Relaxed surfaces of FeV5Lu6O24 (I-4m2)

Miller indices refer to the conventional cell with roughly a = 7.0 Å, c = 18.7 Å. A slab's termination, or an adsorbate's site, needn't be the most stable one. Unless it was free, the lattice is the bulk crystal's, which may come from another functional.

A (110) slab (2 Fe, 12 Lu, 48 O and 10 V atoms, net moment 6 μB), relaxed in r2SCAN+U with the first 24 atoms held:
72
Lattice="9.902 0 0 -4.951 9.3517 0 0 0 24.5163" pbc="T T F"
O 0.689 1.302 6.341
O 4.226 1.835 6.326
O 5.684 4.365 6.329
O -0.734 4.988 6.329
O 0.726 7.517 6.326
O 4.261 8.05 6.341
Fe 0 0 7.179
V 4.952 3.104 7.192
V -0.001 6.248 7.192
Lu 4.951 0 7.412
Lu -0.012 3.14 7.423
Lu 4.963 6.211 7.423
O 8.93 1.144 8.123
O -3.979 8.208 8.123
O 5.969 2.053 8.163
O 3.935 4.151 8.16
O 1.016 5.199 8.16
O -1.017 7.299 8.163
O 3.417 0.451 8.87
O 1.536 2.668 8.86
O -1.531 3.575 8.872
O 6.482 5.776 8.873
O 3.415 6.684 8.86
O 1.534 8.901 8.87
Lu 7.444 1.538 9.719
Lu 2.475 4.676 9.733
Lu -2.493 7.814 9.719
V 2.475 1.569 9.781
V -2.475 4.676 9.789
V 2.475 7.782 9.781
O 1.557 0.476 10.703
O 3.385 2.658 10.704
O 6.517 3.582 10.711
O -1.566 5.769 10.711
O 1.564 6.693 10.702
O 3.393 8.875 10.705
O 5.831 1.158 11.335
O -0.921 2.02 11.297
O 0.911 4.192 11.293
O 4.04 5.159 11.293
O 5.872 7.332 11.297
O -0.883 8.193 11.338
Fe 4.951 -0.001 12.208
V -0.002 3.106 12.224
V 4.954 6.244 12.224
Lu 0.001 -0.001 12.292
Lu 4.956 3.133 12.283
Lu -0.004 6.218 12.282
O 4.041 1.179 13.076
O 0.949 2.008 13.138
O -0.952 4.195 13.143
O 5.904 5.156 13.142
O 4.003 7.342 13.139
O 0.914 8.171 13.071
O 8.425 0.51 13.854
O 6.411 2.64 13.878
O 3.504 3.646 13.872
O 1.448 5.705 13.871
O -1.458 6.711 13.879
O -3.473 8.841 13.854
Lu 2.506 1.553 14.57
Lu -2.475 4.675 14.607
Lu 2.444 7.796 14.57
V 7.412 1.562 14.832
V 2.475 4.674 14.849
V -2.461 7.789 14.832
O 6.667 0.281 15.663
O 8.141 2.815 15.709
O 1.774 3.38 15.696
O 3.172 5.97 15.698
O -3.191 6.535 15.708
O -1.718 9.069 15.664

A (110) slab with H added as an adsorbate (2 Fe, 1 H, 12 Lu, 48 O and 10 V atoms, net moment 7 μB), relaxed in r2SCAN+U with the first 24 atoms held:
73
Lattice="9.902 0 0 -4.951 9.3517 0 0 0 24.5163" pbc="T T F"
O 8.145 2.818 6.326
O 1.775 3.385 6.331
O 3.177 5.97 6.331
O -3.195 6.535 6.327
O 6.672 0.285 6.368
O -1.723 9.069 6.366
V 7.416 1.563 7.206
V 2.476 4.676 7.184
V -2.465 7.789 7.205
Lu 2.501 1.554 7.441
Lu -2.475 4.675 7.412
Lu 2.451 7.798 7.441
O 8.429 0.512 8.181
O 6.41 2.638 8.157
O 3.505 3.644 8.156
O 1.449 5.706 8.161
O -1.457 6.716 8.156
O -3.477 8.841 8.181
O 4.031 1.184 8.943
O 0.952 2.008 8.877
O -0.952 4.199 8.874
O 5.903 5.153 8.874
O 4 7.344 8.877
O 0.92 8.168 8.942
Lu 0.002 0.001 9.733
Lu 4.947 3.126 9.742
Lu 0.002 6.229 9.743
Fe 4.948 0 9.806
V 0.002 3.111 9.79
V 4.951 6.243 9.791
O 5.822 1.152 10.693
O -0.92 2.023 10.711
O 0.91 4.188 10.738
O 4.04 5.161 10.732
O 5.868 7.329 10.721
O -0.88 8.206 10.691
O 1.533 0.483 11.338
O 3.373 2.665 11.33
O 6.525 3.565 11.284
O -1.564 5.785 11.292
O 1.567 6.686 11.336
O 3.395 8.869 11.304
V -2.471 4.675 12.192
V 2.491 7.779 12.24
Lu 7.46 1.539 12.29
V 2.459 1.576 12.25
Lu 2.478 4.676 12.302
Lu -2.537 7.813 12.338
O -1.533 3.596 13.125
O 6.484 5.752 13.122
O 3.394 0.453 13.159
O 1.55 2.673 13.203
O 3.421 6.683 13.173
O 1.569 8.904 13.159
O 9.006 1.166 13.818
O 5.982 2.043 13.87
O 3.953 4.149 13.884
O 1.025 5.214 13.899
O -1.003 7.313 13.876
O -4.001 8.172 13.934
Lu 4.954 0.004 14.579
Lu -0.035 3.178 14.604
Lu 4.982 6.165 14.588
V 4.965 3.086 14.845
Fe 0.028 0.08 14.871
V 0.014 6.276 14.854
O 4.234 1.817 15.706
O 5.709 4.333 15.71
O -0.744 5.038 15.717
O 0.757 7.552 15.712
O 0.444 1.425 15.873
O 4.309 7.877 15.884
H 3.639 7.979 16.565

A (110) slab with H added as an adsorbate (2 Fe, 1 H, 12 Lu, 48 O and 10 V atoms, net moment 5 μB), relaxed in r2SCAN+U with the first 24 atoms held:
73
Lattice="9.902 0 0 -4.951 9.3517 0 0 0 24.5163" pbc="T T F"
O 8.145 2.818 6.326
O 1.775 3.385 6.331
O 3.177 5.97 6.331
O -3.195 6.535 6.327
O 6.672 0.285 6.368
O -1.723 9.069 6.366
V 7.416 1.563 7.206
V 2.476 4.676 7.184
V -2.465 7.789 7.205
Lu 2.501 1.554 7.441
Lu -2.475 4.675 7.412
Lu 2.451 7.798 7.441
O 8.429 0.512 8.181
O 6.41 2.638 8.157
O 3.505 3.644 8.156
O 1.449 5.706 8.161
O -1.457 6.716 8.156
O -3.477 8.841 8.181
O 4.031 1.184 8.943
O 0.952 2.008 8.877
O -0.952 4.199 8.874
O 5.903 5.153 8.874
O 4 7.344 8.877
O 0.92 8.168 8.942
Lu 0.001 0 9.733
Lu 4.949 3.124 9.741
Lu -0.001 6.228 9.742
V 0 3.109 9.789
V 4.952 6.243 9.791
Fe -0.004 9.349 9.808
O 5.825 1.148 10.689
O -0.921 2.023 10.712
O 0.91 4.186 10.735
O 4.041 5.157 10.728
O 5.869 7.328 10.725
O -0.881 8.204 10.696
O 1.53 0.476 11.345
O 3.376 2.654 11.326
O 6.521 3.574 11.286
O -1.562 5.785 11.301
O 1.569 6.686 11.318
O 3.399 8.864 11.304
V -2.477 4.68 12.197
V 2.489 7.772 12.232
Lu 7.472 1.531 12.303
V 2.463 1.57 12.251
Lu 2.479 4.67 12.29
Lu -2.54 7.819 12.352
O -1.544 3.602 13.134
O 6.48 5.774 13.12
O 3.392 0.444 13.162
O 1.558 2.676 13.196
O 3.411 6.665 13.161
O 1.563 8.895 13.15
O 9.001 1.166 13.82
O 5.971 2.032 13.863
O 3.944 4.137 13.884
O 1.008 5.213 13.86
O -1.017 7.311 13.909
O -4.037 8.177 13.972
Lu -0.031 3.143 14.585
Lu 4.964 6.144 14.578
Lu 0.005 9.342 14.58
V 4.96 3.07 14.843
V 0.029 6.26 14.849
Fe -0.007 0.052 14.887
O 4.24 1.8 15.711
O 5.712 4.317 15.701
O -0.7 5.016 15.727
O 0.816 7.533 15.683
O 0.497 1.366 15.822
O 4.234 7.856 15.825
H 3.341 7.967 16.18

A (110) slab with H added as an adsorbate (2 Fe, 1 H, 12 Lu, 48 O and 10 V atoms, net moment 7 μB), relaxed in r2SCAN+U with the first 24 atoms held:
73
Lattice="9.902 0 0 -4.951 9.3517 0 0 0 24.5163" pbc="T T F"
O 0.689 1.302 6.341
O 4.226 1.835 6.326
O 5.684 4.365 6.329
O -0.734 4.988 6.329
O 0.726 7.517 6.326
O 4.261 8.05 6.341
Fe 0 0 7.179
V 4.952 3.104 7.192
V -0.001 6.248 7.192
Lu 4.951 0 7.412
Lu -0.012 3.14 7.423
Lu 4.963 6.211 7.423
O 8.93 1.144 8.123
O -3.979 8.208 8.123
O 5.969 2.053 8.163
O 3.935 4.151 8.16
O 1.016 5.199 8.16
O -1.017 7.299 8.163
O 3.417 0.451 8.87
O 1.536 2.668 8.86
O -1.531 3.575 8.872
O 6.482 5.776 8.873
O 3.415 6.684 8.86
O 1.534 8.901 8.87
Lu 7.404 1.547 9.735
Lu 2.478 4.672 9.723
Lu -2.458 7.807 9.735
V 2.464 1.559 9.78
V -2.475 4.676 9.786
V 2.488 7.793 9.778
O 1.546 0.473 10.722
O 3.337 2.669 10.719
O 6.525 3.608 10.734
O -1.567 5.744 10.731
O 1.618 6.679 10.72
O 3.406 8.884 10.713
O 5.752 1.204 11.183
O -0.796 8.146 11.176
O 0.899 4.181 11.302
O 4.069 5.159 11.278
O -0.937 2.018 11.353
O 5.9 7.342 11.363
Fe 4.94 0.003 12.177
V -0.001 3.106 12.248
Lu 4.943 3.08 12.236
V 4.953 6.236 12.238
Lu 0.02 6.272 12.216
Lu 4.942 9.34 12.303
O 3.979 7.348 13.125
O 4.109 1.226 13.211
O 0.948 1.975 13.156
O -0.936 4.197 13.187
O 5.881 5.162 13.198
O 0.783 8.128 13.229
O 6.461 2.644 13.837
O -1.551 6.73 13.811
O 8.403 0.479 13.943
O 3.494 3.704 13.868
O 1.413 5.681 13.89
O -3.483 8.801 14.023
Lu 2.561 1.704 14.527
Lu 2.393 7.798 14.533
Lu 7.413 4.583 14.583
V -2.414 7.742 14.841
V 7.34 1.533 14.852
V 2.476 4.725 14.866
O 6.465 0.289 15.639
O 1.8 3.426 15.735
O 3.17 6.028 15.707
O -1.485 9.142 15.68
O 8.04 2.768 15.779
O -3.101 6.541 15.771
H -0.51 9.176 15.757

A (110) slab with H added as an adsorbate (2 Fe, 1 H, 12 Lu, 48 O and 10 V atoms, net moment 5 μB), relaxed in r2SCAN+U with the first 24 atoms held:
73
Lattice="9.902 0 0 -4.951 9.3517 0 0 0 24.5163" pbc="T T F"
O 8.145 2.818 6.326
O 1.775 3.385 6.331
O 3.177 5.97 6.331
O -3.195 6.535 6.327
O 6.672 0.285 6.368
O -1.723 9.069 6.366
V 7.416 1.563 7.206
V 2.476 4.676 7.184
V -2.465 7.789 7.205
Lu 2.501 1.554 7.441
Lu -2.475 4.675 7.412
Lu 2.451 7.798 7.441
O 8.429 0.512 8.181
O 6.41 2.638 8.157
O 3.505 3.644 8.156
O 1.449 5.706 8.161
O -1.457 6.716 8.156
O -3.477 8.841 8.181
O 4.031 1.184 8.943
O 0.952 2.008 8.877
O -0.952 4.199 8.874
O 5.903 5.153 8.874
O 4 7.344 8.877
O 0.92 8.168 8.942
Lu 9.901 0 9.733
Lu 4.951 3.123 9.742
Lu 0 6.227 9.741
Fe 4.956 0.002 9.808
V -0.002 3.107 9.792
V 4.95 6.241 9.789
O 5.832 1.147 10.697
O -0.918 2.024 10.727
O 0.908 4.194 10.728
O 4.037 5.161 10.727
O 5.868 7.327 10.717
O -0.874 8.203 10.69
O 1.55 0.481 11.308
O 3.38 2.664 11.316
O 6.51 3.567 11.303
O -1.573 5.777 11.287
O 1.571 6.698 11.323
O 3.418 8.878 11.343
V 2.462 1.577 12.231
V 7.426 4.67 12.198
V 2.488 7.78 12.246
Lu 2.471 4.68 12.286
Lu -2.518 7.817 12.305
Lu 7.493 1.528 12.358
O -1.529 3.575 13.118
O 6.493 5.749 13.136
O 3.389 0.46 13.153
O 1.539 2.685 13.158
O 3.404 6.669 13.174
O 1.564 8.902 13.167
O 5.966 2.039 13.909
O 3.941 4.139 13.86
O 1.015 5.22 13.886
O -1.015 7.321 13.857
O -4.022 8.185 13.859
O 8.978 1.187 13.994
Lu 4.947 0.005 14.58
Lu -0.011 3.208 14.577
Lu 4.973 6.203 14.585
V 4.918 3.088 14.849
V -0.009 6.281 14.842
Fe 4.943 9.288 14.886
O 4.128 1.816 15.68
O 5.645 4.331 15.73
O -0.765 5.034 15.695
O 0.706 7.55 15.716
O 0.732 1.473 15.782
O 4.347 7.988 15.77
H 1.629 1.35 16.115

A (110) slab with H added as an adsorbate (2 Fe, 1 H, 12 Lu, 48 O and 10 V atoms, net moment 5 μB), relaxed in r2SCAN+U with the first 24 atoms held:
73
Lattice="9.902 0 0 -4.951 9.3517 0 0 0 24.5163" pbc="T T F"
O 0.689 1.302 6.341
O 4.226 1.835 6.326
O 5.684 4.365 6.329
O -0.734 4.988 6.329
O 0.726 7.517 6.326
O 4.261 8.05 6.341
Fe 0 0 7.179
V 4.952 3.104 7.192
V -0.001 6.248 7.192
Lu 4.951 0 7.412
Lu -0.012 3.14 7.423
Lu 4.963 6.211 7.423
O 8.93 1.144 8.123
O -3.979 8.208 8.123
O 5.969 2.053 8.163
O 3.935 4.151 8.16
O 1.016 5.199 8.16
O -1.017 7.299 8.163
O 3.417 0.451 8.87
O 1.536 2.668 8.86
O -1.531 3.575 8.872
O 6.482 5.776 8.873
O 3.415 6.684 8.86
O 1.534 8.901 8.87
Lu 7.414 1.544 9.743
Lu 2.479 4.672 9.721
Lu -2.469 7.808 9.739
V 2.469 1.567 9.779
V 7.426 4.674 9.779
V 2.482 7.785 9.776
O 1.542 0.495 10.723
O 3.381 2.683 10.671
O 6.51 3.603 10.71
O -1.557 5.74 10.713
O 1.572 6.662 10.664
O 3.406 8.865 10.718
O -0.926 2.022 11.335
O 0.915 4.172 11.322
O 4.049 5.174 11.303
O 5.882 7.348 11.334
O 5.907 1.211 11.375
O -0.968 8.143 11.364
Fe 4.931 0.013 12.149
Lu 4.951 3.09 12.235
V 4.965 6.245 12.24
Lu 0.015 6.275 12.213
V -0.011 3.108 12.252
Lu 4.942 9.344 12.298
O 3.972 1.243 13.019
O 0.959 8.134 12.983
O 0.918 1.976 13.176
O -0.961 4.197 13.184
O 5.922 5.176 13.179
O 4.022 7.358 13.153
O 8.391 0.502 13.932
O 6.403 2.655 13.894
O 3.509 3.706 13.88
O 1.412 5.712 13.893
O -1.457 6.746 13.894
O -3.453 8.787 13.992
Lu 2.568 1.718 14.492
Lu 2.384 7.8 14.486
Lu 7.41 4.58 14.607
V 7.318 1.524 14.853
V 2.476 4.737 14.865
V -2.4 7.755 14.854
O 6.437 0.254 15.607
O 1.792 3.443 15.727
O 3.172 6.029 15.707
O -1.488 9.194 15.664
O 8.033 2.747 15.787
O -3.117 6.554 15.763
H -0.52 9.21 15.803

A (110) slab with H added as an adsorbate (2 Fe, 1 H, 12 Lu, 48 O and 10 V atoms, net moment 7 μB), relaxed in r2SCAN+U with the first 24 atoms held:
73
Lattice="9.902 0 0 -4.951 9.3517 0 0 0 24.5163" pbc="T T F"
O 0.689 1.302 6.341
O 4.226 1.835 6.326
O 5.684 4.365 6.329
O -0.734 4.988 6.329
O 0.726 7.517 6.326
O 4.261 8.05 6.341
Fe 0 0 7.179
V 4.952 3.104 7.192
V -0.001 6.248 7.192
Lu 4.951 0 7.412
Lu -0.012 3.14 7.423
Lu 4.963 6.211 7.423
O 8.93 1.144 8.123
O -3.979 8.208 8.123
O 5.969 2.053 8.163
O 3.935 4.151 8.16
O 1.016 5.199 8.16
O -1.017 7.299 8.163
O 3.417 0.451 8.87
O 1.536 2.668 8.86
O -1.531 3.575 8.872
O 6.482 5.776 8.873
O 3.415 6.684 8.86
O 1.534 8.901 8.87
Lu 7.426 1.549 9.744
Lu 2.478 4.672 9.722
Lu -2.478 7.806 9.742
V 2.466 1.565 9.778
V -2.474 4.676 9.779
V 2.485 7.787 9.775
O 1.53 0.496 10.716
O 3.384 2.672 10.674
O 6.507 3.615 10.714
O -1.547 5.734 10.711
O 1.567 6.673 10.668
O 3.417 8.864 10.71
O -0.919 2.027 11.331
O 0.92 4.176 11.326
O 4.048 5.164 11.303
O 5.876 7.337 11.329
O 5.979 1.215 11.392
O -1.047 8.139 11.4
Fe 4.938 0.008 12.131
Lu 4.955 3.08 12.236
V 4.966 6.234 12.238
Lu 0.01 6.282 12.217
V -0.011 3.113 12.253
Lu 4.942 9.341 12.297
O 3.932 1.218 13.001
O 0.999 8.148 12.977
O 0.908 1.976 13.181
O -0.962 4.203 13.184
O 5.923 5.165 13.18
O 4.029 7.35 13.152
O 8.395 0.497 13.935
O 6.393 2.644 13.9
O 3.505 3.693 13.872
O 1.416 5.716 13.887
O -1.446 6.747 13.913
O -3.459 8.775 13.995
Lu 2.556 1.713 14.49
Lu 2.405 7.795 14.49
Lu 7.409 4.574 14.609
V 7.319 1.519 14.856
V 2.477 4.732 14.853
V -2.406 7.749 14.864
O 6.442 0.25 15.612
O 1.781 3.446 15.715
O 3.184 6.015 15.698
O -1.507 9.194 15.679
O 8.036 2.745 15.785
O -3.123 6.544 15.767
H -0.544 9.207 15.833

A (110) slab with H added as an adsorbate (2 Fe, 1 H, 12 Lu, 48 O and 10 V atoms, net moment 7 μB), relaxed in r2SCAN+U with the first 24 atoms held:
73
Lattice="9.902 0 0 -4.951 9.3517 0 0 0 24.5163" pbc="T T F"
O 8.145 2.818 6.326
O 1.775 3.385 6.331
O 3.177 5.97 6.331
O -3.195 6.535 6.327
O 6.672 0.285 6.368
O -1.723 9.069 6.366
V 7.416 1.563 7.206
V 2.476 4.676 7.184
V -2.465 7.789 7.205
Lu 2.501 1.554 7.441
Lu -2.475 4.675 7.412
Lu 2.451 7.798 7.441
O 8.429 0.512 8.181
O 6.41 2.638 8.157
O 3.505 3.644 8.156
O 1.449 5.706 8.161
O -1.457 6.716 8.156
O -3.477 8.841 8.181
O 4.031 1.184 8.943
O 0.952 2.008 8.877
O -0.952 4.199 8.874
O 5.903 5.153 8.874
O 4 7.344 8.877
O 0.92 8.168 8.942
Lu 9.901 -0.001 9.733
Lu 4.949 3.122 9.743
Lu 0.004 6.227 9.743
Fe 4.955 0 9.806
V 0.001 3.109 9.791
V 4.949 6.241 9.789
O 5.832 1.146 10.69
O -0.917 2.023 10.72
O 0.911 4.19 10.732
O 4.04 5.163 10.737
O 5.871 7.328 10.711
O -0.87 8.199 10.694
O 1.557 0.483 11.303
O 3.385 2.666 11.336
O 6.515 3.568 11.291
O -1.574 5.786 11.284
O 1.579 6.687 11.329
O 3.419 8.868 11.336
V 2.461 1.573 12.239
V 7.422 4.677 12.191
V 2.492 7.775 12.249
Lu 7.487 1.538 12.334
Lu 2.474 4.675 12.302
Lu -2.509 7.813 12.29
O -1.534 3.599 13.121
O 6.484 5.756 13.125
O 3.383 0.447 13.158
O 1.53 2.668 13.173
O 3.4 6.678 13.204
O 1.559 8.898 13.156
O -4.054 8.187 13.821
O 8.954 1.178 13.928
O 5.954 2.039 13.872
O 3.926 4.139 13.9
O 0.997 5.202 13.882
O -1.031 7.308 13.871
Lu -0.032 3.184 14.586
Lu 4.987 6.174 14.603
Lu -0.002 9.348 14.577
V -0.014 6.265 14.843
V 4.94 3.077 14.851
Fe 4.919 9.271 14.871
O 4.199 1.8 15.71
O 5.698 4.313 15.715
O -0.758 5.016 15.709
O 0.717 7.533 15.705
O 0.634 1.471 15.887
O 4.508 7.926 15.874
H 1.269 1.366 16.599

A (110) slab (2 Fe, 12 Lu, 48 O and 10 V atoms, net moment 6 μB), relaxed in r2SCAN+U with the first 24 atoms held:
72
Lattice="9.902 0 0 -4.951 9.3517 0 0 0 24.5163" pbc="T T F"
O 8.145 2.818 6.326
O 1.775 3.385 6.331
O 3.177 5.97 6.331
O -3.195 6.535 6.327
O 6.672 0.285 6.368
O -1.723 9.069 6.366
V 7.416 1.563 7.206
V 2.476 4.676 7.184
V -2.465 7.789 7.205
Lu 2.501 1.554 7.441
Lu -2.475 4.675 7.412
Lu 2.451 7.798 7.441
O 8.429 0.512 8.181
O 6.41 2.638 8.157
O 3.505 3.644 8.156
O 1.449 5.706 8.161
O -1.457 6.716 8.156
O -3.477 8.841 8.181
O 4.031 1.184 8.943
O 0.952 2.008 8.877
O -0.952 4.199 8.874
O 5.903 5.153 8.874
O 4 7.344 8.877
O 0.92 8.168 8.942
Lu 0 0 9.736
Lu 4.949 3.129 9.742
Lu 0.002 6.223 9.743
Fe 4.951 0 9.802
V 0 3.108 9.791
V 4.951 6.244 9.791
O 5.827 1.152 10.686
O -0.915 2.022 10.723
O 0.912 4.19 10.728
O 4.04 5.161 10.728
O 5.867 7.33 10.722
O -0.875 8.199 10.686
O 1.555 0.474 11.318
O 3.385 2.663 11.325
O 6.522 3.572 11.294
O -1.569 5.779 11.296
O 1.568 6.689 11.324
O 3.397 8.877 11.319
V 2.471 1.571 12.24
V -2.476 4.676 12.207
V 2.481 7.781 12.239
Lu 7.452 1.537 12.306
Lu 2.476 4.676 12.299
Lu -2.501 7.815 12.306
O -1.528 3.585 13.126
O 6.477 5.766 13.124
O 3.406 0.453 13.153
O 1.534 2.668 13.162
O 3.416 6.683 13.163
O 1.544 8.899 13.151
O 8.931 1.143 13.92
O 5.971 2.055 13.862
O 3.935 4.153 13.883
O 1.012 5.2 13.879
O -1.023 7.297 13.867
O -3.982 8.208 13.918
Lu 4.951 0 14.598
Lu -0.019 3.147 14.591
Lu 4.97 6.204 14.591
V 4.96 3.102 14.843
V -0.008 6.249 14.843
Fe 0 0 14.872
O 0.684 1.306 15.7
O 4.239 1.831 15.707
O 5.698 4.363 15.698
O -0.742 4.988 15.701
O 0.716 7.52 15.705
O 4.268 8.045 15.701
